Relaxed structures: P42/mnm RuO2(100) on Im-3m W(111)

5 cells of RuO2(100) on 4 of W(111), with [010] along [10-1]; the film is strained by +0.0% and −0.5% in the plane and +0.1% along its normal. The learned potential PET-MAD placed the film on the substrate, for up to three pairs of terminations. DFT then relaxed up to 6 Å on each side of the interface, with the rest of the substrate held and the rest of the film rigid, and the same atoms of each slab alone.

The interface (60 O, 30 Ru and 52 W atoms), relaxed in r2SCAN+rVV10:
142
Lattice="4.4673 0 0 0 15.4751 0 0 0 38.4" pbc="T T F"
W 2.238 3.865 6.927
W 0.005 7.734 6.927
W 2.238 11.603 6.927
W 0.005 15.472 6.927
W 2.24 1.286 7.657
W 0.007 5.154 7.657
W 2.24 9.023 7.657
W 0.007 12.892 7.657
W 0.004 2.573 8.444
W 2.238 6.442 8.444
W 0.004 10.311 8.444
W 2.238 14.18 8.444
W 2.238 3.867 9.414
W 0.004 7.735 9.414
W 2.238 11.604 9.414
W 0.004 15.473 9.414
W 2.237 1.288 10.33
W 0.003 5.157 10.33
W 2.237 9.025 10.33
W 0.003 12.894 10.33
W 0.002 2.579 11.24
W 2.235 6.447 11.24
W 0.002 10.316 11.24
W 2.235 14.185 11.24
W 0 0 12.163
W 2.234 3.869 12.163
W 0 7.738 12.163
W 2.234 11.606 12.163
W 2.231 1.283 13.103
W 0.009 5.152 13.069
W 2.227 9.023 13.079
W 4.458 12.897 13.121
W 2.249 6.453 13.939
W 0.007 2.591 13.967
W 4.452 10.298 14.015
W 2.217 14.187 13.998
W 2.257 3.881 14.856
W 0.012 7.688 14.887
W 2.199 11.6 14.905
W 4.463 15.469 14.956
W 2.246 1.31 15.758
W 0.077 5.189 15.792
W 2.213 8.962 15.808
W 4.377 12.933 15.865
W 4.45 2.649 16.677
W 2.315 6.468 16.672
W 4.415 10.077 16.671
W 2.214 14.249 16.733
W 2.313 4.001 17.475
W 1.994 11.504 17.538
W 4.423 0.294 17.846
W 0.094 7.666 17.805
O 0.036 11.757 17.792
O 1.822 0.363 18.209
O 1.083 2.883 18.394
O 1.842 7.048 18.506
O 1.771 13.262 18.453
Ru 2.417 9.128 18.637
Ru 2.832 2.095 19.149
Ru 2.967 5.39 19.324
Ru 3.008 14.521 19.314
O 4.107 6.986 19.642
Ru 3.153 11.471 19.626
O 4.158 0.705 19.863
O 3.773 3.734 20.028
O 3.888 9.831 20.049
O 3.964 13.139 20.212
O 1.61 8.525 20.523
O 1.567 5.283 20.577
O 1.685 2.196 20.764
O 1.656 11.504 20.786
O 1.726 14.648 20.807
Ru 0.744 6.898 21.391
Ru 0.689 3.749 21.468
Ru 0.745 9.926 21.528
Ru 0.802 0.699 21.58
Ru 0.796 13.084 21.603
O 4.276 5.35 22.28
O 4.315 8.377 22.33
O 4.298 2.221 22.365
O 4.327 11.509 22.405
O 4.357 14.64 22.427
O 2.062 3.797 22.844
O 2.068 6.876 22.811
O 2.098 0.689 22.943
O 2.086 9.961 22.878
O 2.127 13.069 22.933
Ru 2.938 5.336 23.706
Ru 2.949 8.411 23.726
Ru 2.95 2.25 23.753
Ru 2.963 11.511 23.764
Ru 2.972 14.619 23.779
O 3.808 0.686 24.642
O 3.808 3.781 24.642
O 3.808 6.876 24.642
O 3.808 9.971 24.642
O 3.808 13.066 24.642
O 1.572 2.237 25.08
O 1.572 5.332 25.08
O 1.572 8.427 25.08
O 1.572 11.522 25.08
O 1.572 14.617 25.08
Ru 0.735 0.68 25.982
Ru 0.735 3.775 25.982
Ru 0.735 6.87 25.982
Ru 0.735 9.965 25.982
Ru 0.735 13.06 25.982
O 4.35 2.227 26.861
O 4.35 5.322 26.861
O 4.35 8.417 26.861
O 4.35 11.512 26.861
O 4.35 14.607 26.861
O 2.117 0.683 27.343
O 2.117 3.778 27.343
O 2.117 6.873 27.343
O 2.117 9.968 27.343
O 2.117 13.063 27.343
Ru 2.979 2.23 28.227
Ru 2.979 5.325 28.227
Ru 2.979 8.42 28.227
Ru 2.979 11.515 28.227
Ru 2.979 14.61 28.227
O 3.84 0.682 29.11
O 3.84 3.777 29.11
O 3.84 6.872 29.11
O 3.84 9.967 29.11
O 3.84 13.062 29.11
O 1.636 2.228 29.621
O 1.636 5.323 29.621
O 1.636 8.418 29.621
O 1.636 11.513 29.621
O 1.636 14.608 29.621
Ru 0.665 0.677 30.475
Ru 0.665 3.773 30.475
Ru 0.665 6.868 30.475
Ru 0.665 9.963 30.475
Ru 0.665 13.058 30.475
O 0.1 2.225 31.411
O 0.1 5.32 31.411
O 0.1 8.415 31.411
O 0.1 11.51 31.411
O 0.1 14.605 31.411

The strained slab of P42/mnm RuO2(100) alone (60 O and 30 Ru atoms), relaxed in r2SCAN+rVV10:
90
Lattice="4.4673 0 0 0 15.4751 0 0 0 26.88" pbc="T T F"
O 2.294 0.642 6.88
O 2.294 3.738 6.88
O 2.294 6.833 6.88
O 2.294 9.928 6.88
O 2.294 13.023 6.88
Ru 2.833 2.19 7.837
Ru 2.833 5.285 7.837
Ru 2.833 8.38 7.837
Ru 2.833 11.475 7.837
Ru 2.833 14.57 7.837
O 3.807 0.642 8.685
O 3.807 3.737 8.685
O 3.807 6.833 8.685
O 3.807 9.928 8.685
O 3.807 13.023 8.685
O 1.541 2.19 9.206
O 1.541 5.285 9.206
O 1.541 8.38 9.206
O 1.541 11.475 9.206
O 1.541 14.57 9.206
Ru 0.676 0.643 10.081
Ru 0.676 3.738 10.081
Ru 0.676 6.833 10.081
Ru 0.676 9.928 10.081
Ru 0.676 13.023 10.081
O 4.268 2.19 10.957
O 4.268 5.285 10.957
O 4.268 8.38 10.957
O 4.268 11.475 10.957
O 4.268 14.57 10.957
O 2.032 0.643 11.448
O 2.032 3.738 11.448
O 2.032 6.833 11.448
O 2.032 9.928 11.448
O 2.032 13.023 11.448
Ru 2.889 2.191 12.329
Ru 2.889 5.286 12.329
Ru 2.889 8.381 12.329
Ru 2.889 11.476 12.329
Ru 2.889 14.571 12.329
O 3.742 0.642 13.219
O 3.742 3.737 13.219
O 3.742 6.832 13.219
O 3.742 9.927 13.219
O 3.742 13.023 13.219
O 1.506 2.194 13.656
O 1.506 5.288 13.656
O 1.506 8.383 13.656
O 1.506 11.479 13.656
O 1.506 14.574 13.656
Ru 0.669 0.636 14.558
Ru 0.669 3.731 14.558
Ru 0.669 6.826 14.558
Ru 0.669 9.921 14.558
Ru 0.669 13.016 14.558
O 4.284 2.184 15.437
O 4.284 5.279 15.437
O 4.284 8.374 15.437
O 4.284 11.469 15.437
O 4.284 14.564 15.437
O 2.051 0.639 15.92
O 2.051 3.734 15.92
O 2.051 6.829 15.92
O 2.051 9.924 15.92
O 2.051 13.019 15.92
Ru 2.913 2.187 16.804
Ru 2.913 5.282 16.804
Ru 2.913 8.377 16.804
Ru 2.913 11.472 16.804
Ru 2.913 14.567 16.804
O 3.774 0.639 17.686
O 3.774 3.734 17.686
O 3.774 6.829 17.686
O 3.774 9.924 17.686
O 3.774 13.019 17.686
O 1.57 2.184 18.198
O 1.57 5.279 18.198
O 1.57 8.374 18.198
O 1.57 11.469 18.198
O 1.57 14.565 18.198
Ru 0.599 0.634 19.052
Ru 0.599 3.729 19.052
Ru 0.599 6.824 19.052
Ru 0.599 9.919 19.052
Ru 0.599 13.014 19.052
O 0.034 2.181 19.988
O 0.034 5.276 19.988
O 0.034 8.371 19.988
O 0.034 11.466 19.988
O 0.034 14.561 19.988
